Relaxed point defects in Ru4NiCr3B8O24 (P1)

Each is one defect in a periodic cell, named by the atoms that it adds and removes. Nearby atoms may have rearranged, and its site needn't be the most stable one. Unless it was free, the lattice is the bulk crystal's, which may come from another functional.

One O vacancy (B32Cr12Ni4O95Ru16, net moment 13.9 μB), relaxed in r2SCAN:
159
Lattice="9.2436 -5.5049 0.0097 9.2456 5.5084 -0.0067 0.0018 -2.2744 14.0074" pbc="T T T"
O 10.878 -4.518 0.716
O 5.318 -1.758 0.707
O 9.936 -1.775 0.704
O 14.548 -1.765 0.702
O 6.25 1 0.698
O 10.872 0.982 0.697
O 15.494 0.992 0.698
O 9.935 3.746 0.696
B 4.634 -2.337 1.749
O 7.878 -2.336 1.749
B 6.933 0.428 1.747
O 8.305 0.414 1.742
B 11.556 0.409 1.743
O 12.929 0.408 1.746
B 16.178 0.425 1.748
O 7.878 3.165 1.744
B 9.251 3.172 1.741
O 12.507 3.163 1.735
O 8.304 -5.079 1.766
O 12.495 -2.351 1.752
B 9.251 -2.34 1.753
B 13.867 -2.336 1.753
B 2.314 0.417 1.757
O 3.687 0.413 1.759
O 5.322 -2.913 2.79
O 9.935 -2.915 2.8
O 1.623 -0.162 2.795
O 10.867 -0.169 2.783
O 15.492 -0.159 2.787
O 6.246 -0.141 2.791
O 5.316 2.6 2.787
O 9.947 2.597 2.777
Ru 2.33 -1.945 3.517
Ru 6.946 -1.924 3.524
Ru 11.557 -1.946 3.539
Ru 16.19 -1.93 3.534
Ru 4.615 0.828 3.539
Ru 9.243 0.828 3.513
Ru 13.868 0.816 3.524
Ru 9.239 -4.683 3.553
O 7.624 -3.7 4.242
O 3.954 -0.969 4.216
O 13.186 -0.974 4.212
O 17.825 -0.971 4.238
O 8.565 -0.944 4.203
O 12.25 1.782 4.218
O 12.214 -3.74 4.281
O 7.63 1.814 4.251
O 10.18 1.213 5.225
O 14.795 1.217 5.239
B 6.921 -4.287 5.302
O 10.135 -4.315 5.32
B 11.511 -4.338 5.34
O 1.403 -1.55 5.29
B 4.644 -1.533 5.284
O 6.009 -1.516 5.295
B 9.232 -1.494 5.3
O 10.605 -1.533 5.292
B 13.85 -1.539 5.309
O 15.233 -1.526 5.287
O 5.545 1.218 5.252
B 6.92 1.217 5.305
B 11.556 1.177 5.277
B 9.269 4.006 5.323
O 7.599 -4.857 6.324
O 3.943 -2.126 6.289
O 13.144 -2.092 6.31
O 8.503 -2.009 6.31
O 2.927 0.545 6.341
O 7.599 0.648 6.324
O 12.226 0.587 6.282
O 8.609 3.546 6.408
Ni 13.841 -3.885 7.039
Ni 9.168 -3.708 7.033
Cr 2.433 -1.264 6.973
Cr 6.922 -1.088 7.05
Cr 11.563 -1.129 7.027
Cr 16.144 -1.075 6.997
Ni 9.286 1.604 6.967
Ni 13.87 1.602 7.036
O 10.88 -2.865 7.711
O 6.253 -2.827 7.742
O 15.516 -2.822 7.71
O 5.311 -0.174 7.721
O 9.97 -0.166 7.715
O 14.566 -0.183 7.714
O 10.908 2.611 7.714
B 11.549 -3.478 8.728
O 3.225 -0.755 8.734
B 4.622 -0.735 8.743
B 9.271 -0.712 8.741
B 13.874 -0.734 8.745
O 17.074 -0.681 8.714
O 3.681 -3.476 8.815
O 12.916 -3.464 8.807
B 6.921 -3.429 8.756
O 8.292 -3.428 8.794
O 12.493 -0.72 8.758
O 7.886 -0.619 8.762
B 11.564 2.018 8.762
B 6.891 2.176 8.763
O 8.333 2.47 8.873
B 17.986 -1.612 9.011
O 10.8 -4.146 9.704
O 0.625 -1.472 9.743
O 6.22 -4.05 9.796
O 5.296 -1.296 9.818
O 9.933 -1.321 9.8
O 14.552 -1.304 9.821
O 10.843 1.413 9.801
O 6.292 1.479 9.771
Cr 11.518 -5.836 10.437
Cr 9.236 -3.089 10.441
Cr 6.897 -5.771 10.489
Cr 4.613 -3.074 10.462
Cr 13.851 -3.073 10.457
Cr 6.924 -0.319 10.453
Cr 11.555 -0.342 10.451
Cr 9.311 2.347 10.624
O 13.129 -4.852 11.157
O 8.53 -4.838 11.18
O 2.997 -2.075 11.185
O 7.632 -2.065 11.177
O 12.244 -2.102 11.168
O 16.9 -2.044 11.23
O 8.538 0.639 11.201
O 13.154 0.675 11.179
O 10.61 -5.467 12.172
O 5.988 -5.435 12.2
B 9.235 -5.423 12.194
B 2.347 -2.67 12.221
O 5.559 -2.686 12.196
B 6.932 -2.66 12.19
O 10.177 -2.722 12.186
B 11.548 -2.687 12.189
O 14.801 -2.692 12.191
B 16.173 -2.652 12.215
B 9.249 0.039 12.208
O 10.62 0.031 12.191
B 4.603 0.076 12.166
O 5.978 0.074 12.171
B 13.856 0.088 12.19
O 10.216 2.785 12.254
O 3.94 -0.488 13.247
O 8.573 -5.981 13.278
O 3.025 -3.247 13.273
O 7.612 -3.237 13.256
O 12.234 -3.246 13.257
O 8.567 -0.501 13.278
O 13.189 -0.489 13.259
O 7.608 2.271 13.267
Ru 9.245 -7.763 14.008
Ru 6.939 -5.014 13.979
Ru 11.56 -5.026 13.972
Ru 4.634 -2.259 13.98
Ru 9.246 -2.28 13.972
Ru 13.865 -2.268 13.971
Ru 6.932 0.49 13.969
Ru 11.565 0.482 13.972
